Relaxed structures: P21/c XeF4(10-2) on F-43m GaAs(110)

1 cell of XeF4(10-2) on 2 of GaAs(110), with [010] along [001]; the film is strained by +0.1% and −2.4% in the plane and +1.0% along its normal. The learned potential PET-MAD placed the film on the substrate, for up to three pairs of terminations. DFT then relaxed up to 6 Å on each side of the interface, with the rest of the substrate held and the rest of the film rigid, and the same atoms of each slab alone.

The interface (24 As, 48 F, 24 Ga and 12 Xe atoms), relaxed in r2SCAN+rVV10:
108
Lattice="0 5.6497 0 -7.9899 0 0 0 0 57.6" pbc="T T F"
As -4.003 1.229 6.659
As -0.008 1.229 6.659
Ga -6 2.421 7.328
Ga -2.005 2.421 7.328
Ga -3.996 0.015 8.812
Ga -0.001 0.015 8.812
As -5.995 4.246 8.912
As -2 4.246 8.912
As -3.996 1.387 10.878
As -0.001 1.387 10.878
Ga -5.992 2.811 10.909
Ga -1.998 2.811 10.909
Ga -3.995 0 12.891
Ga 0 0 12.891
As -5.992 4.237 12.891
As -1.998 4.237 12.891
As -3.995 1.412 14.889
As 0 1.412 14.889
Ga -5.992 2.825 14.889
Ga -1.998 2.825 14.889
Ga -3.995 0 16.886
Ga 0 0 16.886
As -5.992 4.237 16.886
As -1.998 4.237 16.886
As -3.995 1.412 18.884
As 0 1.412 18.884
Ga -5.992 2.825 18.884
Ga -1.998 2.825 18.884
Ga -3.995 0 20.881
Ga 0 0 20.881
As -5.992 4.237 20.881
As -1.998 4.237 20.881
As -3.995 1.412 22.878
As 0 1.412 22.878
Ga -5.992 2.825 22.878
Ga -1.998 2.825 22.878
As -2.028 4.249 24.847
Ga -4.004 0.043 24.904
As -5.974 4.239 24.9
Ga -0.004 5.624 24.859
As -0.033 1.44 26.793
Ga -2.043 2.835 26.835
Ga -5.97 2.746 26.894
As -3.991 1.321 26.984
As -1.796 4.408 28.743
As -5.923 4.321 28.796
Ga -7.754 0.254 28.946
Ga -3.885 5.574 29.277
F -6.838 1.72 29.528
F -1.61 3.222 30.028
F -3.863 1.475 30.148
F -0.106 0.076 30.942
F -3.895 4.581 31.03
Xe -5.808 3.7 31.704
F -7.652 3.059 31.802
Xe -1.556 0.374 32.44
F -6.624 0.72 33.386
F -3.115 3.339 33.471
F -2.909 0.533 33.84
F -6.289 3.51 33.813
F -0.916 2.489 34.882
F -4.762 1.481 35.188
Xe -6.457 0.562 35.344
Xe -2.587 3.395 35.375
F -0.245 5.344 35.523
F -4.257 4.278 35.867
F -2.695 0.679 36.878
F -6.699 3.282 36.871
F -6.031 0.427 37.264
F -2.04 3.494 37.254
F -4.377 2.463 38.248
F -0.367 1.43 38.256
Xe -2.064 0.559 38.746
Xe -6.051 3.391 38.74
F -7.736 4.315 39.203
F -3.759 5.334 39.23
F -6.091 0.679 40.235
F -2.105 3.282 40.227
F -1.437 0.427 40.62
F -5.437 3.494 40.61
F -3.763 1.43 41.612
F -7.774 2.463 41.605
Xe -5.46 0.559 42.102
Xe -1.457 3.391 42.097
F -3.142 4.315 42.559
F -7.155 5.334 42.586
F -1.497 0.679 43.591
F -5.502 3.282 43.583
F -4.833 0.427 43.976
F -0.843 3.494 43.967
F -7.235 1.311 45.079
F -3.241 2.658 45.059
Xe -1.033 0.586 45.514
Xe -5.028 3.377 45.504
F -6.807 4.111 45.931
F -2.813 5.506 45.95
F -5.284 0.626 47.102
F -1.28 3.347 47.102
F -0.564 0.516 47.448
F -4.558 3.457 47.434
F -3.01 1.236 48.646
F -7.007 2.732 48.65
Xe -4.834 0.576 49.035
Xe -0.841 3.387 49.038
F -2.649 4.068 49.47
F -6.638 5.543 49.483
F -4.365 0.548 50.934
F -0.376 3.391 50.938

The strained slab of P21/c XeF4(10-2) alone (48 F and 12 Xe atoms), relaxed in r2SCAN+rVV10:
60
Lattice="0 5.6497 0 -7.9899 0 0 0 0 34.56" pbc="T T F"
F -3.382 0.54 6.802
F -7.384 3.298 6.804
F -1.064 1.069 8.189
F -5.062 2.772 8.181
Xe -2.88 0.497 8.676
Xe -6.874 3.345 8.676
F -0.711 3.91 9.129
F -4.709 5.586 9.123
F -7.18 0.577 10.325
F -3.188 3.271 10.314
F -2.38 0.436 10.584
F -6.366 3.411 10.582
F -4.891 1.245 11.787
F -0.895 2.589 11.774
Xe -6.645 0.485 12.217
Xe -2.649 3.347 12.207
F -4.393 4.108 12.677
F -0.403 5.375 12.671
F -2.802 0.627 13.728
F -6.806 3.229 13.72
F -6.138 0.374 14.113
F -2.147 3.441 14.104
F -0.474 1.377 15.105
F -4.484 2.411 15.098
Xe -2.171 0.507 15.596
Xe -6.158 3.339 15.59
F -7.843 4.263 16.052
F -3.866 5.282 16.079
F -6.198 0.627 17.084
F -2.212 3.229 17.077
F -1.544 0.374 17.47
F -5.544 3.441 17.46
F -3.87 1.377 18.462
F -7.881 2.411 18.454
Xe -1.564 3.339 18.946
Xe -5.567 0.507 18.952
F -3.249 4.263 19.409
F -7.262 5.282 19.436
F -1.604 0.627 20.441
F -5.609 3.229 20.433
F -4.94 0.374 20.826
F -0.95 3.441 20.816
F -7.342 1.258 21.929
F -3.349 2.605 21.909
Xe -1.14 0.534 22.363
Xe -5.135 3.324 22.353
F -6.914 4.059 22.78
F -2.92 5.454 22.8
F -5.391 0.573 23.952
F -1.387 3.294 23.952
F -0.671 0.464 24.297
F -4.665 3.405 24.284
F -3.117 1.184 25.496
F -7.114 2.679 25.499
Xe -4.941 0.524 25.885
Xe -0.948 3.334 25.888
F -2.756 4.016 26.32
F -6.745 5.491 26.333
F -4.472 0.495 27.783
F -0.484 3.339 27.788
